Relaxed structures from a DFT study of an adlayer of chd on Al-terminated RuAl(100)

They can include metastable forms and reference structures, such as a clean host or a free molecule. Learned potentials proposed many of the starting structures, and made any amorphous part.

A slab (Al48C36H48Ru36), relaxed in rev-vdW-DF2 with the first 48 atoms held:
168
Lattice="10.7907 0 0 -4.1503 9.9606 0 0 0 27.5" pbc="T T F"
Al 0 0 6
Al 4.15 0.83 6
Al 8.3 1.66 6
Al 1.66 2.49 6
Al 5.81 3.32 6
Al -0.83 4.15 6
Al 3.32 4.98 6
Al 7.471 5.81 6
Al 0.83 6.64 6
Al 4.98 7.471 6
Al -1.66 8.3 6
Al 2.49 9.131 6
Ru 2.075 0.415 7.496
Ru 6.225 1.245 7.496
Ru -0.415 2.075 7.496
Ru 3.735 2.905 7.496
Ru 7.886 3.735 7.496
Ru 1.245 4.565 7.496
Ru 5.395 5.395 7.496
Ru -1.245 6.225 7.496
Ru 2.905 7.056 7.496
Ru 7.055 7.886 7.496
Ru 0.415 8.716 7.496
Ru 4.565 9.546 7.496
Al 0 0 8.993
Al 4.15 0.83 8.993
Al 8.3 1.66 8.993
Al 1.66 2.49 8.993
Al 5.81 3.32 8.993
Al -0.83 4.15 8.993
Al 3.32 4.98 8.993
Al 7.471 5.81 8.993
Al 0.83 6.64 8.993
Al 4.98 7.471 8.993
Al -1.66 8.3 8.993
Al 2.49 9.131 8.993
Ru 2.075 0.415 10.489
Ru 6.225 1.245 10.489
Ru -0.415 2.075 10.489
Ru 3.735 2.905 10.489
Ru 7.886 3.735 10.489
Ru 1.245 4.565 10.489
Ru 5.395 5.395 10.489
Ru -1.245 6.225 10.489
Ru 2.905 7.056 10.489
Ru 7.055 7.886 10.489
Ru 0.415 8.716 10.489
Ru 4.565 9.546 10.489
Al 0.01 0.027 11.956
Al 4.166 0.789 12.001
Al 8.296 1.705 11.999
Al 1.635 2.474 11.97
Al 5.856 3.32 11.997
Al -0.862 4.138 12.009
Al 3.328 5.005 11.956
Al 7.489 5.77 12.001
Al 0.823 6.684 12
Al 4.954 7.452 11.967
Al -1.617 8.301 11.998
Al 2.454 9.114 12.008
Ru 3.755 2.897 13.412
Ru 1.229 4.6 13.44
Ru 7.073 7.877 13.412
Ru 4.55 9.577 13.432
Ru 2.098 0.386 13.513
Ru 6.24 1.24 13.504
Ru 5.419 5.365 13.51
Ru -1.23 6.229 13.515
Ru -0.453 2.082 13.556
Ru 7.891 3.734 13.634
Ru 2.863 7.058 13.553
Ru 0.409 8.713 13.643
Al 1.673 2.493 14.737
Al 3.323 4.96 14.745
Al 4.988 7.471 14.731
Al 6.641 9.941 14.741
Al 4.132 0.883 15.005
Al 5.845 3.284 15.042
Al -0.818 4.159 15.02
Al 7.452 5.86 15.006
Al 2.502 9.133 15.008
Al 8.293 1.653 15.143
Al -1.65 8.277 15.066
Al 0.819 6.642 15.158
H 1.075 4.007 16.522
H 4.406 8.953 16.51
H 4.146 3.773 16.568
H -3.421 8.738 16.582
C 4.954 3.025 16.842
C 0.089 4.465 16.825
C 3.421 9.419 16.806
C 4.195 1.673 16.88
C 7.513 6.635 16.887
C -2.585 8.023 16.86
C 7.759 0.963 17.014
H 6.745 1.407 17.02
C 0.27 5.972 17.032
H -0.742 6.418 17.02
H 4.849 0.922 17.38
H 8.21 5.912 17.366
H 2.066 1.243 17.518
H 5.417 6.084 17.531
C 2.953 1.869 17.697
C 6.276 6.741 17.726
H 2.748 7.61 17.838
H -0.529 2.641 17.859
C -0.344 3.707 18.011
C 2.971 8.668 17.989
C 5.342 3.405 18.268
H 6.014 4.274 18.328
C -2.211 8.422 18.287
H -1.629 9.355 18.334
C 8.348 1.246 18.401
C 0.831 6.261 18.432
H 9.376 0.841 18.454
H 1.86 5.861 18.514
H 8.417 2.326 18.584
H 0.893 7.343 18.612
H 5.887 2.563 18.717
C 2.89 2.811 18.662
H -1.568 7.638 18.713
C 6.182 7.636 18.731
H 3.756 4.737 18.968
C 4.053 3.672 19.068
C -3.495 8.56 19.136
H -3.874 9.602 19.073
H 1.951 2.976 19.197
C -0.454 4.233 19.244
C 2.879 9.197 19.222
H 5.244 7.725 19.287
C 7.519 0.614 19.539
C -0.014 5.628 19.557
H 6.671 1.27 19.812
H -0.892 6.259 19.796
H 2.492 8.584 20.044
H 4.235 3.539 20.15
H -0.817 3.612 20.072
H 4.068 0.57 20.153
H -3.268 8.412 20.208
H 8.139 0.574 20.456
H 0.581 5.616 20.49
H 1.66 0.883 20.641
C 3.78 0.387 21.201
H 4.466 5.731 21.332
H -0.349 9.245 21.335
C 2.377 0.867 21.464
H 4.968 2.091 21.847
H 2.898 3.894 21.887
H 1.443 7.782 21.936
C 3.608 5.9 21.988
H 3.878 8.044 22.006
H 5.758 0.536 22.093
C 4.783 1.041 22.159
C 2.761 4.898 22.295
C 3.433 7.252 22.628
C 1.999 1.198 22.714
H 0.968 1.495 22.921
C 1.954 7.549 22.896
C 1.649 5.121 23.214
C 1.256 6.372 23.521
H 1.845 8.448 23.521
C 4.274 1.053 23.575
H 1.124 4.253 23.62
H 3.993 7.262 23.587
C 2.952 1.14 23.818
H 0.392 6.548 24.165
H 4.993 1.068 24.397
H 2.579 1.205 24.842
